Relaxed surfaces of ErNiSb (F-43m)

Miller indices refer to the conventional cell with roughly a = 6.3 Å. A slab's termination, or an adsorbate's site, needn't be the most stable one. Unless it was free, the lattice is the bulk crystal's, which may come from another functional.

A (100) slab (10 Er, 10 Ni and 10 Sb atoms), relaxed in r2SCAN+rVV10:
30
Lattice="6.2413 0 0 0 6.2413 0 0 0 30.8834" pbc="T T F"
Ni 1.56 4.681 8.065
Sb 3.127 0.007 9.16
Er 6.188 0.053 9.225
Er 3.174 3.068 9.225
Sb 6.235 3.114 9.16
Ni 1.56 1.56 10.79
Ni 4.681 4.681 10.79
Sb 6.235 0.006 12.323
Er 0.008 3.129 12.316
Sb 3.127 3.114 12.323
Er 3.113 6.233 12.316
Ni 4.681 1.56 13.875
Ni 1.56 4.681 13.881
Er 0.001 0 15.442
Sb 3.122 0 15.442
Er 3.12 3.121 15.442
Sb 6.24 3.121 15.442
Ni 1.56 1.56 17.002
Ni 4.681 4.681 17.008
Er 3.113 0.008 18.568
Er 0.008 3.113 18.568
Sb 3.127 3.127 18.561
Sb 6.235 6.235 18.561
Ni 4.681 1.56 20.093
Ni 1.56 4.681 20.093
Sb 6.235 3.127 21.723
Er 3.174 3.174 21.658
Sb 3.127 6.235 21.723
Er 6.188 6.188 21.658
Ni 1.56 1.56 22.818

A (100) slab (5 Er, 5 Ni and 5 Sb atoms), relaxed in r2SCAN+rVV10 with the first 6 atoms held:
15
Lattice="4.4133 0 0 0 4.4133 0 0 0 29.323" pbc="T T F"
Ni 2.207 0 12.321
Er 0 0 13.881
Sb 2.207 2.207 13.881
Ni 0 2.207 15.442
Sb 0 0 17.002
Er 2.207 2.207 17.002
Sb 2.207 2.207 7.619
Er 0 0 7.665
Ni 0 2.207 9.23
Sb 0 0 10.765
Er 2.207 2.207 10.76
Ni 2.207 0 18.526
Er 0 0 20.069
Sb 2.207 2.207 20.203
Ni 0 2.207 21.339

A (110) slab (7 Er, 7 Ni and 7 Sb atoms), relaxed in r2SCAN+rVV10:
21
Lattice="4.4133 0 0 0 6.2413 0 0 0 28.5199" pbc="T T F"
Sb 0 3.1 7.538
Er 0 6.232 7.662
Ni 2.207 1.586 7.834
Er 2.207 3.114 9.831
Ni 0 4.736 9.848
Sb 2.207 6.217 9.836
Er 0 0.003 12.052
Ni 2.207 1.549 12.06
Sb 0 3.12 12.052
Er 2.207 3.11 14.26
Ni 0 4.683 14.26
Sb 2.207 6.228 14.26
Er 0 0.003 16.468
Ni 2.207 1.549 16.46
Sb 0 3.12 16.468
Er 2.207 3.114 18.689
Ni 0 4.736 18.672
Sb 2.207 6.217 18.684
Ni 2.207 1.586 20.686
Er 0 6.232 20.858
Sb 0 3.1 20.982

A (210) slab (10 Er, 10 Ni and 10 Sb atoms), relaxed in r2SCAN+rVV10 with the first 12 atoms held:
30
Lattice="6.2413 0 0 -3.1207 6.978 0 0 0 28.5383" pbc="T T F"
Er 0 1.396 11.827
Sb 3.121 1.396 11.827
Ni 1.56 6.28 12.525
Sb 0 4.187 13.222
Er 3.121 4.187 13.222
Ni 1.56 2.093 13.92
Sb 0 0 14.618
Er 3.121 0 14.618
Ni -1.56 4.885 15.316
Er 0 2.791 16.014
Sb 3.121 2.791 16.014
Ni 4.681 0.698 16.711
Sb -0.121 6.881 7.576
Er 6.116 0.123 7.767
Ni 1.517 4.949 8.525
Er 3.18 2.693 8.975
Sb 0.055 2.829 9.012
Ni 1.523 0.692 9.774
Sb 3.144 5.547 10.416
Er 0.002 5.589 10.437
Ni 4.649 3.477 11.119
Sb 0.03 5.607 17.406
Er 3.133 5.572 17.42
Ni 1.522 3.499 18.075
Er 3.117 1.46 18.787
Sb 0.027 1.355 18.892
Ni -1.604 6.225 19.307
Er 0.021 4.206 20.136
Sb 3.084 4.313 20.356
Ni 4.672 2.359 20.572

A (331) slab (10 Er, 10 Ni and 10 Sb atoms), relaxed in r2SCAN+rVV10 with the first 12 atoms held:
30
Lattice="4.4133 0 0 2.2066 9.6186 0 0 0 28.8827" pbc="T T F"
Sb 4.413 4.05 11.936
Ni 2.207 2.531 12.294
Er 4.413 1.012 12.652
Sb 2.207 7.594 13.367
Ni 4.413 6.075 13.725
Er 2.207 4.556 14.083
Sb 2.207 1.519 14.799
Ni 0 0 15.157
Er 4.413 8.1 15.515
Sb 4.413 5.062 16.231
Ni 2.207 3.544 16.589
Er 4.413 2.025 16.947
Sb 4.413 2.895 7.739
Ni 2.207 1.61 8.189
Er 2.207 9.534 8.384
Sb 2.207 6.566 8.969
Ni 4.413 5.054 9.35
Er 2.207 3.608 9.795
Sb 2.207 0.493 10.516
Ni 2.207 8.635 10.846
Er 4.413 7.053 11.158
Sb 2.207 8.607 17.714
Ni 4.413 7.145 18.037
Er 2.207 5.563 18.386
Sb 2.207 2.459 19.077
Ni 4.413 1.015 19.417
Er 4.413 9.039 19.958
Sb 4.413 6.005 20.623
Ni 2.207 4.467 20.671
Er 4.413 2.989 21.155

A (210) slab (20 Er, 20 Ni and 20 Sb atoms), relaxed in r2SCAN+rVV10:
60
Lattice="6.2413 0 0 0 13.9561 0 0 0 29.2361" pbc="T T F"
Sb 2.991 13.831 7.578
Er 6.108 0.071 7.752
Ni 4.629 11.893 8.542
Ni 1.629 4.655 8.662
Sb 3.135 9.712 8.931
Er 3.192 2.645 9.003
Sb 0.02 2.782 8.99
Er 0.009 9.781 9.055
Ni 1.509 0.661 9.778
Ni 4.656 7.767 9.918
Sb 3.201 5.616 10.328
Er 3.113 12.534 10.433
Sb 0.005 12.552 10.441
Er 0.041 5.551 10.454
Ni 4.687 3.476 11.13
Ni 1.496 10.469 11.137
Er 0.001 1.402 11.838
Sb 3.123 1.388 11.83
Sb 0.035 8.367 11.815
Er 3.134 8.392 11.812
Ni 1.564 6.284 12.527
Ni 4.689 13.26 12.534
Sb 0.016 4.18 13.231
Er 3.136 4.197 13.189
Sb 3.122 11.171 13.233
Er 6.237 11.165 13.229
Ni 1.574 2.101 13.929
Ni 4.688 9.07 13.923
Sb 0.019 0.002 14.627
Er 3.135 0.004 14.628
Er 0.014 6.974 14.608
Sb 3.14 6.976 14.61
Ni 4.695 4.877 15.307
Ni 1.568 11.864 15.313
Er 0.016 2.781 16.047
Sb 3.136 2.798 16.005
Sb 0.001 9.764 16.003
Er 3.116 9.769 16.007
Ni 4.685 0.694 16.709
Ni 1.568 7.674 16.702
Sb 0.003 5.59 17.406
Er 3.122 5.576 17.398
Er 0.013 12.542 17.424
Sb 3.156 12.567 17.421
Ni 1.567 3.502 18.106
Ni 4.616 10.465 18.099
Er 3.162 1.427 18.782
Sb 3.126 8.382 18.796
Er 6.234 8.4 18.803
Sb 0.081 1.362 18.908
Ni 1.535 13.167 19.318
Ni 4.63 6.317 19.458
Sb 3.14 4.196 20.246
Er 0.072 4.333 20.233
Er 3.129 11.154 20.181
Sb 0.014 11.222 20.305
Ni 4.75 2.323 20.574
Ni 1.509 9.041 20.694
Er 2.987 6.907 21.484
Sb 6.111 7.103 21.658

A (111) slab (4 Er, 4 Ni and 4 Sb atoms), relaxed in r2SCAN+rVV10 with the first 6 atoms held:
12
Lattice="4.4133 0 0 -2.2066 3.822 0 0 0 27.8921" pbc="T T F"
Sb 2.207 1.274 11.243
Ni 0 0 12.144
Er 0 2.548 13.045
Sb 0 0 14.847
Ni 0 2.548 15.748
Er 2.207 1.274 16.649
Sb 0 2.548 7.787
Ni 2.207 1.274 8.497
Er 0 0 9.424
Sb 0 2.548 18.465
Ni 2.207 1.274 19.333
Er 0 0 20.3

A (100) slab (14 Er, 14 Ni and 14 Sb atoms), relaxed in r2SCAN+rVV10 with the first 8 atoms held:
42
Lattice="6.2413 0 0 0 6.2413 0 0 0 37.1247" pbc="T T F"
Ni 1.56 1.56 17.002
Ni 4.681 4.681 17.002
Sb 0 0 18.562
Er 3.121 0 18.562
Er 0 3.121 18.562
Sb 3.121 3.121 18.562
Ni 4.681 1.56 20.123
Ni 1.56 4.681 20.123
Ni 1.56 4.681 8.065
Sb 3.127 0.007 9.16
Er 6.188 0.053 9.225
Er 3.174 3.068 9.225
Sb 6.235 3.114 9.16
Ni 1.56 1.56 10.79
Ni 4.681 4.681 10.79
Sb 6.235 0.006 12.323
Er 0.008 3.129 12.316
Sb 3.127 3.114 12.323
Er 3.113 6.233 12.316
Ni 4.681 1.56 13.875
Ni 1.56 4.681 13.881
Er 0.001 0 15.442
Sb 3.122 0 15.442
Er 3.12 3.121 15.442
Sb 6.24 3.121 15.442
Er 0.001 0 21.683
Sb 3.122 0 21.683
Er 3.12 3.121 21.683
Sb 6.24 3.121 21.683
Ni 1.56 1.56 23.244
Ni 4.681 4.681 23.249
Er 3.113 0.008 24.809
Er 0.008 3.113 24.809
Sb 3.127 3.127 24.802
Sb 6.235 6.235 24.802
Ni 4.681 1.56 26.334
Ni 1.56 4.681 26.334
Er 3.174 3.174 27.899
Er 6.188 6.188 27.899
Sb 6.235 3.127 27.965
Sb 3.127 6.235 27.965
Ni 1.56 1.56 29.06

A (110) slab (10 Er, 10 Ni and 10 Sb atoms), relaxed in r2SCAN+rVV10 with the first 6 atoms held:
30
Lattice="4.4133 0 0 0 6.2413 0 0 0 35.1398" pbc="T T F"
Er 0 0 16.467
Ni 2.207 1.56 16.467
Sb 0 3.121 16.467
Sb 2.207 0 18.673
Er 2.207 3.121 18.673
Ni 0 4.681 18.673
Sb 0 3.112 7.54
Er 0 0.002 7.663
Ni 2.207 1.597 7.837
Er 2.207 3.124 9.832
Ni 0 4.747 9.849
Sb 2.207 6.227 9.837
Er 0 0.012 12.052
Ni 2.207 1.559 12.061
Sb 0 3.129 12.053
Er 2.207 3.12 14.26
Ni 0 4.687 14.265
Sb 2.207 6.239 14.259
Ni 2.207 1.566 20.875
Sb 0 3.118 20.881
Er 0 6.24 20.88
Sb 2.207 0.009 23.087
Er 2.207 3.133 23.088
Ni 0 4.679 23.079
Er 0 0.004 25.308
Ni 2.207 1.626 25.291
Sb 0 3.106 25.303
Ni 0 4.718 27.303
Er 2.207 3.123 27.477
Sb 2.207 6.232 27.6
